Relaxed point defects in GeAl2MgO6 (R3)

Each is one defect in a periodic cell, named by the atoms that it adds and removes. Nearby atoms may have rearranged, and its site needn't be the most stable one. Unless it was free, the lattice is the bulk crystal's, which may come from another functional.

F in place of one O atom (Al16FGe8Mg8O47, charge -1), loosely relaxed in r2SCAN:
80
Lattice="-4.8677 -8.4311 0 -9.7353 0 0 -4.8677 -2.8104 -8.7639" pbc="T T T"
Al -12.154 -4.169 -8.556
Al -9.727 -8.473 -8.531
Al -14.635 -8.442 -8.535
Al -7.292 -4.233 -8.509
O -11.318 -8.777 -7.772
O -14.023 -6.924 -7.753
O -11.112 -5.386 -7.794
O -13.707 -9.856 -7.695
O -8.811 -9.902 -7.702
O -16.323 -8.494 -7.695
O -8.969 -6.955 -7.671
O -6.441 -5.647 -7.685
O -13.84 -4.285 -7.694
O -8.938 -4.233 -7.694
O -6.492 -2.803 -7.684
O -11.359 -2.679 -7.71
Ge -12.201 -7.022 -7.041
Ge -7.315 -7.024 -6.79
Ge -9.719 -2.8 -6.798
Ge -4.865 -2.832 -6.796
Mg -9.763 -5.592 -6.292
Mg -17.035 -9.845 -6.223
Mg -12.155 -9.795 -6.219
Mg -14.563 -5.652 -6.204
O -15.23 -9.965 -5.433
O -10.338 -9.947 -5.418
O -8.111 -8.234 -5.418
O -15.62 -7.149 -5.43
O -7.95 -5.747 -5.438
O -10.537 -3.995 -5.435
O -5.669 -4.014 -5.433
O -13.171 -2.918 -5.428
O -8.295 -2.913 -5.438
O -12.985 -8.299 -5.281
O -12.833 -5.682 -5.286
F -10.492 -7.092 -5.213
Al -14.611 -8.46 -4.579
Al -12.165 -4.208 -4.579
Al -7.305 -4.225 -4.613
Al -9.656 -8.516 -4.485
Al -12.262 -7.025 -4.157
Al -7.29 -7.032 -4.136
Al -9.727 -2.825 -4.141
Al -4.869 -2.841 -4.138
O -6.403 -8.488 -3.315
O -11.243 -8.435 -3.325
O -13.891 -7.101 -3.276
O -8.939 -7.116 -3.252
O -11.364 -5.56 -3.308
O -6.518 -5.523 -3.326
O -8.827 -4.259 -3.323
O -3.984 -4.222 -3.253
O -11.425 -2.888 -3.31
O -6.564 -2.883 -3.329
O -8.963 -1.355 -3.263
O -4.061 -1.344 -3.291
Ge -9.735 -5.623 -2.414
Ge -4.886 -5.631 -2.405
Ge -7.282 -1.4 -2.437
Ge -2.418 -1.426 -2.395
Mg -14.589 -8.463 -1.835
Mg -9.71 -8.401 -1.803
Mg -12.187 -4.233 -1.834
Mg -7.309 -4.214 -1.84
O -5.853 -1.486 -1.167
O -7.898 -8.559 -1.06
O -12.776 -8.532 -1.076
O -10.552 -6.804 -1.053
O -5.668 -6.84 -1.14
O -8.305 -5.734 -1.051
O -10.374 -4.335 -1.12
O -8.103 -2.593 -1.052
O -3.245 -2.599 -1.054
O -10.736 -1.539 -1.061
O -13.174 -5.736 -1.048
O -5.504 -4.339 -1.043
Al -4.887 -2.775 -0.25
Al -7.263 -7.052 -0.225
Al -12.171 -7.023 -0.209
Al -9.745 -2.837 -0.222

F in place of one O atom (Al16FGe8Mg8O47, atomic moments summing to 0.9 μB), loosely relaxed in r2SCAN:
80
Lattice="-4.8677 -8.4311 0 -9.7353 0 0 -4.8677 -2.8104 -8.7639" pbc="T T T"
Al -14.632 -8.451 -8.541
Al -9.729 -8.452 -8.526
Al -12.166 -4.189 -8.545
Al -7.297 -4.225 -8.51
O -11.204 -5.539 -7.759
O -13.704 -9.858 -7.695
O -8.826 -9.883 -7.699
O -11.389 -8.615 -7.744
O -16.31 -8.495 -7.694
O -13.925 -6.93 -7.737
O -8.962 -6.948 -7.673
O -6.418 -5.652 -7.689
O -13.85 -4.286 -7.691
O -8.977 -4.259 -7.702
O -11.369 -2.704 -7.704
O -6.5 -2.75 -7.687
Ge -12.243 -7.02 -6.972
Ge -7.306 -7.029 -6.787
Ge -9.727 -2.802 -6.795
Ge -4.863 -2.82 -6.793
Mg -9.737 -5.592 -6.273
Mg -17.033 -9.847 -6.218
Mg -12.154 -9.82 -6.21
Mg -14.588 -5.626 -6.197
O -15.22 -9.96 -5.44
O -10.336 -9.939 -5.425
O -12.96 -8.245 -5.36
O -8.102 -8.232 -5.42
O -15.603 -7.147 -5.439
O -12.78 -5.724 -5.372
O -7.935 -5.746 -5.439
O -10.541 -4.001 -5.445
O -5.677 -4.001 -5.438
O -13.172 -2.927 -5.435
O -8.298 -2.923 -5.444
F -10.51 -7.115 -5.257
Al -14.602 -8.452 -4.589
Al -12.16 -4.215 -4.591
Al -7.305 -4.224 -4.605
Al -9.645 -8.52 -4.484
Al -12.24 -7.029 -4.126
Al -7.285 -7.033 -4.135
Al -9.728 -2.823 -4.143
Al -4.868 -2.842 -4.138
O -6.398 -8.482 -3.312
O -11.246 -8.444 -3.325
O -13.884 -7.098 -3.292
O -8.947 -7.117 -3.263
O -11.363 -5.56 -3.321
O -6.512 -5.528 -3.32
O -8.83 -4.258 -3.321
O -3.97 -4.247 -3.29
O -11.422 -2.888 -3.312
O -6.56 -2.878 -3.319
O -8.947 -1.335 -3.294
O -4.065 -1.349 -3.285
Ge -9.73 -5.63 -2.415
Ge -4.881 -5.628 -2.404
Ge -7.288 -1.403 -2.427
Ge -2.415 -1.424 -2.396
Mg -14.597 -8.448 -1.834
Mg -9.718 -8.419 -1.791
Mg -12.178 -4.231 -1.836
Mg -7.306 -4.216 -1.843
O -7.903 -8.557 -1.054
O -12.781 -8.54 -1.073
O -10.555 -6.808 -1.057
O -5.673 -6.822 -1.095
O -13.176 -5.736 -1.054
O -8.307 -5.733 -1.053
O -10.364 -4.338 -1.094
O -5.494 -4.336 -1.056
O -8.111 -2.593 -1.057
O -3.242 -2.601 -1.055
O -10.736 -1.529 -1.06
O -5.866 -1.504 -1.112
Al -12.175 -7.028 -0.212
Al -7.283 -7.04 -0.221
Al -9.747 -2.824 -0.228
Al -4.878 -2.798 -0.242
